Relaxed structures from a DFT study of AlHCl2 adsorbed on Al-terminated θ-CuAl2(001)

They can include metastable forms and reference structures, such as a clean host or a free molecule. Learned potentials proposed many of the starting structures, and made any amorphous part.

A slab (Al65Cl2Cu24H), relaxed in rev-vdW-DF2 with the first 48 atoms held:
92
Lattice="12.0884 0 0 0 12.0884 0 0 0 25" pbc="T T F"
Al 3.979 0.957 6
Al 10.023 0.957 6
Al 0.957 2.065 6
Al 7.001 2.065 6
Al 5.088 3.979 6
Al 11.132 3.979 6
Al 2.065 5.088 6
Al 8.11 5.088 6
Al 3.979 7.001 6
Al 10.023 7.001 6
Al 0.957 8.11 6
Al 7.001 8.11 6
Al 5.088 10.023 6
Al 11.132 10.023 6
Al 2.065 11.132 6
Al 8.11 11.132 6
Cu 0 0 7.218
Cu 6.044 0 7.218
Cu 3.022 3.022 7.218
Cu 9.066 3.022 7.218
Cu 0 6.044 7.218
Cu 6.044 6.044 7.218
Cu 3.022 9.066 7.218
Cu 9.066 9.066 7.218
Al 2.065 0.957 8.435
Al 8.11 0.957 8.435
Al 5.088 2.065 8.435
Al 11.132 2.065 8.435
Al 0.957 3.979 8.435
Al 7.001 3.979 8.435
Al 3.979 5.088 8.435
Al 10.023 5.088 8.435
Al 2.065 7.001 8.435
Al 8.11 7.001 8.435
Al 5.088 8.11 8.435
Al 11.132 8.11 8.435
Al 0.957 10.023 8.435
Al 7.001 10.023 8.435
Al 3.979 11.132 8.435
Al 10.023 11.132 8.435
Cu 0 0 9.653
Cu 6.044 0 9.653
Cu 3.022 3.022 9.653
Cu 9.066 3.022 9.653
Cu 0 6.044 9.653
Cu 6.044 6.044 9.653
Cu 3.022 9.066 9.653
Cu 9.066 9.066 9.653
Al 3.974 0.937 10.813
Al 9.99 0.921 10.798
Al 0.957 2.065 10.841
Al 6.98 2.079 10.797
Al 5.103 3.976 10.806
Al 11.142 3.968 10.827
Al 2.101 5.121 10.798
Al 8.115 5.11 10.812
Al 4.02 7.041 10.835
Al 10.001 6.995 10.812
Al 0.943 8.131 10.797
Al 11.134 10.008 10.806
Al 2.085 11.137 10.813
Al 8.069 11.091 10.835
Al 6.989 8.122 10.936
Al 5.101 10.01 10.929
Cu 0.004 0 12.125
Cu 3.023 3.018 12.125
Cu 9.069 3.02 12.115
Cu 0.002 6.042 12.115
Cu 6.068 6.065 12.141
Cu 9.046 9.042 12.141
Cu 3.031 9.085 12.124
Cu 6.025 12.079 12.125
Al 9.917 5.194 13.045
Al 2.197 0.825 13.061
Al 8.129 0.971 13.091
Al 5.115 2.091 13.112
Al 11.163 2.097 13.097
Al 0.924 3.947 13.096
Al 6.987 3.956 13.113
Al 3.949 5.087 13.091
Al 2.052 6.982 13.09
Al 11.154 8.125 13.113
Al 0.931 9.996 13.112
Al 10.025 11.161 13.092
Al 8.071 7.04 13.387
Al 4.746 7.769 13.428
Al 7.344 10.367 13.43
Al 4.054 11.056 13.374
H 4.513 10.596 14.92
Al 5.815 9.296 15.245
Cl 7.703 7.406 15.568
Cl 5.6 9.52 17.355

A slab (Al65Cl2Cu24H), relaxed in rev-vdW-DF2 with the first 48 atoms held:
92
Lattice="12.0884 0 0 0 12.0884 0 0 0 25" pbc="T T F"
Al 3.979 0.957 6
Al 10.023 0.957 6
Al 0.957 2.065 6
Al 7.001 2.065 6
Al 5.088 3.979 6
Al 11.132 3.979 6
Al 2.065 5.088 6
Al 8.11 5.088 6
Al 3.979 7.001 6
Al 10.023 7.001 6
Al 0.957 8.11 6
Al 7.001 8.11 6
Al 5.088 10.023 6
Al 11.132 10.023 6
Al 2.065 11.132 6
Al 8.11 11.132 6
Cu 0 0 7.218
Cu 6.044 0 7.218
Cu 3.022 3.022 7.218
Cu 9.066 3.022 7.218
Cu 0 6.044 7.218
Cu 6.044 6.044 7.218
Cu 3.022 9.066 7.218
Cu 9.066 9.066 7.218
Al 2.065 0.957 8.435
Al 8.11 0.957 8.435
Al 5.088 2.065 8.435
Al 11.132 2.065 8.435
Al 0.957 3.979 8.435
Al 7.001 3.979 8.435
Al 3.979 5.088 8.435
Al 10.023 5.088 8.435
Al 2.065 7.001 8.435
Al 8.11 7.001 8.435
Al 5.088 8.11 8.435
Al 11.132 8.11 8.435
Al 0.957 10.023 8.435
Al 7.001 10.023 8.435
Al 3.979 11.132 8.435
Al 10.023 11.132 8.435
Cu 0 0 9.653
Cu 6.044 0 9.653
Cu 3.022 3.022 9.653
Cu 9.066 3.022 9.653
Cu 0 6.044 9.653
Cu 6.044 6.044 9.653
Cu 3.022 9.066 9.653
Cu 9.066 9.066 9.653
Al 10.005 0.95 10.816
Al 3.979 0.954 10.829
Al 0.959 2.068 10.817
Al 6.995 2.079 10.809
Al 5.114 3.964 10.806
Al 11.16 3.954 10.766
Al 2.095 5.101 10.81
Al 3.99 6.986 10.82
Al 10.008 6.976 10.836
Al 0.954 8.118 10.825
Al 7.008 8.105 10.819
Al 5.114 10.001 10.814
Al 11.149 10.012 10.82
Al 2.083 11.146 10.812
Al 8.121 11.146 10.813
Al 8.12 5.088 10.883
Cu 3.042 3.017 12.126
Cu 9.059 3.042 12.14
Cu 6.08 6.014 12.131
Cu 0.023 6.052 12.123
Cu 3.046 9.059 12.122
Cu 9.093 9.087 12.107
Cu 6.043 12.076 12.12
Cu 12.086 12.085 12.125
Al 2.091 0.927 13.111
Al 8.097 0.964 13.13
Al 5.186 2.133 13.069
Al 11.172 2.078 13.087
Al 0.966 3.943 13.084
Al 3.99 5.099 13.114
Al 2.138 6.959 13.102
Al 8.191 7.003 13.064
Al 5.142 8.116 13.111
Al 11.19 8.163 13.104
Al 0.961 10.004 13.11
Al 6.992 9.984 13.106
Al 3.943 11.163 13.093
Al 9.963 11.201 13.095
Al 10.273 4.889 13.212
Al 7.021 3.985 13.292
H 10.254 4.898 14.965
Al 8.944 5.994 15.319
Cl 7.399 4.389 15.702
Cl 9.512 7.048 17.069

A slab (Al65Cl2Cu24H), relaxed in rev-vdW-DF2 with the first 48 atoms held:
92
Lattice="12.0884 0 0 0 12.0884 0 0 0 25" pbc="T T F"
Al 3.979 0.957 6
Al 10.023 0.957 6
Al 0.957 2.065 6
Al 7.001 2.065 6
Al 5.088 3.979 6
Al 11.132 3.979 6
Al 2.065 5.088 6
Al 8.11 5.088 6
Al 3.979 7.001 6
Al 10.023 7.001 6
Al 0.957 8.11 6
Al 7.001 8.11 6
Al 5.088 10.023 6
Al 11.132 10.023 6
Al 2.065 11.132 6
Al 8.11 11.132 6
Cu 0 0 7.218
Cu 6.044 0 7.218
Cu 3.022 3.022 7.218
Cu 9.066 3.022 7.218
Cu 0 6.044 7.218
Cu 6.044 6.044 7.218
Cu 3.022 9.066 7.218
Cu 9.066 9.066 7.218
Al 2.065 0.957 8.435
Al 8.11 0.957 8.435
Al 5.088 2.065 8.435
Al 11.132 2.065 8.435
Al 0.957 3.979 8.435
Al 7.001 3.979 8.435
Al 3.979 5.088 8.435
Al 10.023 5.088 8.435
Al 2.065 7.001 8.435
Al 8.11 7.001 8.435
Al 5.088 8.11 8.435
Al 11.132 8.11 8.435
Al 0.957 10.023 8.435
Al 7.001 10.023 8.435
Al 3.979 11.132 8.435
Al 10.023 11.132 8.435
Cu 0 0 9.653
Cu 6.044 0 9.653
Cu 3.022 3.022 9.653
Cu 9.066 3.022 9.653
Cu 0 6.044 9.653
Cu 6.044 6.044 9.653
Cu 3.022 9.066 9.653
Cu 9.066 9.066 9.653
Al 3.957 0.938 10.811
Al 10.005 0.945 10.82
Al 0.945 2.082 10.814
Al 6.981 2.082 10.811
Al 5.083 3.978 10.832
Al 11.149 3.973 10.816
Al 2.069 5.101 10.809
Al 8.11 5.094 10.811
Al 3.954 6.986 10.803
Al 10.001 6.984 10.784
Al 6.969 8.123 10.808
Al 5.077 10.007 10.819
Al 11.144 9.996 10.821
Al 2.065 11.133 10.818
Al 8.11 11.138 10.825
Al 0.952 8.108 10.876
Cu 12.062 0.024 12.114
Cu 3.02 3.013 12.122
Cu 9.065 3.018 12.121
Cu 6.018 6.038 12.124
Cu 12.083 6.076 12.147
Cu 2.988 9.043 12.123
Cu 9.043 9.068 12.129
Cu 6.025 12.081 12.121
Al 0.832 10.012 13.026
Al 2.086 0.913 13.099
Al 8.107 0.939 13.109
Al 5.119 2.093 13.098
Al 11.188 2.144 13.092
Al 6.971 3.948 13.107
Al 0.964 3.995 13.127
Al 9.974 5.101 13.08
Al 3.88 5.156 13.075
Al 8.098 6.956 13.074
Al 5.063 8.113 13.12
Al 6.922 9.972 13.098
Al 3.933 11.138 13.112
Al 9.961 11.183 13.095
Al 2.039 7.011 13.272
Al 10.902 7.953 13.254
H 1.683 7.404 14.963
Al 0.804 8.828 15.305
Cl 10.862 7.866 15.695
Cl 1.576 9.687 17.085

A slab (Al65Cl2Cu24H), relaxed in rev-vdW-DF2 with the first 48 atoms held:
92
Lattice="12.0884 0 0 0 12.0884 0 0 0 25" pbc="T T F"
Al 3.979 0.957 6
Al 10.023 0.957 6
Al 0.957 2.065 6
Al 7.001 2.065 6
Al 5.088 3.979 6
Al 11.132 3.979 6
Al 2.065 5.088 6
Al 8.11 5.088 6
Al 3.979 7.001 6
Al 10.023 7.001 6
Al 0.957 8.11 6
Al 7.001 8.11 6
Al 5.088 10.023 6
Al 11.132 10.023 6
Al 2.065 11.132 6
Al 8.11 11.132 6
Cu 0 0 7.218
Cu 6.044 0 7.218
Cu 3.022 3.022 7.218
Cu 9.066 3.022 7.218
Cu 0 6.044 7.218
Cu 6.044 6.044 7.218
Cu 3.022 9.066 7.218
Cu 9.066 9.066 7.218
Al 2.065 0.957 8.435
Al 8.11 0.957 8.435
Al 5.088 2.065 8.435
Al 11.132 2.065 8.435
Al 0.957 3.979 8.435
Al 7.001 3.979 8.435
Al 3.979 5.088 8.435
Al 10.023 5.088 8.435
Al 2.065 7.001 8.435
Al 8.11 7.001 8.435
Al 5.088 8.11 8.435
Al 11.132 8.11 8.435
Al 0.957 10.023 8.435
Al 7.001 10.023 8.435
Al 3.979 11.132 8.435
Al 10.023 11.132 8.435
Cu 0 0 9.653
Cu 6.044 0 9.653
Cu 3.022 3.022 9.653
Cu 9.066 3.022 9.653
Cu 0 6.044 9.653
Cu 6.044 6.044 9.653
Cu 3.022 9.066 9.653
Cu 9.066 9.066 9.653
Al 3.964 0.968 10.83
Al 10.017 0.956 10.812
Al 6.982 2.079 10.793
Al 5.084 3.966 10.835
Al 11.152 3.951 10.774
Al 8.135 5.102 10.801
Al 3.943 6.988 10.768
Al 10.018 6.997 10.825
Al 0.943 8.14 10.792
Al 6.997 8.124 10.817
Al 5.099 10.012 10.812
Al 11.142 10.031 10.822
Al 8.125 11.145 10.814
Al 2.087 11.164 10.777
Al 0.975 2.076 10.881
Al 2.046 5.071 10.876
Cu 12.081 0.027 12.132
Cu 9.05 3.023 12.095
Cu 6.088 6.05 12.109
Cu 12.084 6.089 12.118
Cu 3.031 9.091 12.094
Cu 9.075 9.071 12.134
Cu 6.049 12.063 12.11
Cu 2.998 3.043 12.279
Al 3.971 5.326 13.027
Al 3.915 11.203 13.041
Al 8.11 0.954 13.104
Al 5.186 2.041 13.117
Al 11.135 2.134 13.069
Al 6.979 3.947 13.078
Al 10.035 5.063 13.108
Al 8.196 6.941 13.089
Al 2.037 7.081 13.114
Al 5.095 8.118 13.095
Al 11.202 8.207 13.085
Al 6.957 9.961 13.093
Al 0.984 10.055 13.102
Al 9.968 11.191 13.097
Al 0.788 4.077 13.217
Al 2.01 0.887 13.26
Al 2.901 3.334 14.738
H 1.444 4.264 14.845
Cl 1.941 1.46 15.624
Cl 4.237 4.088 16.238
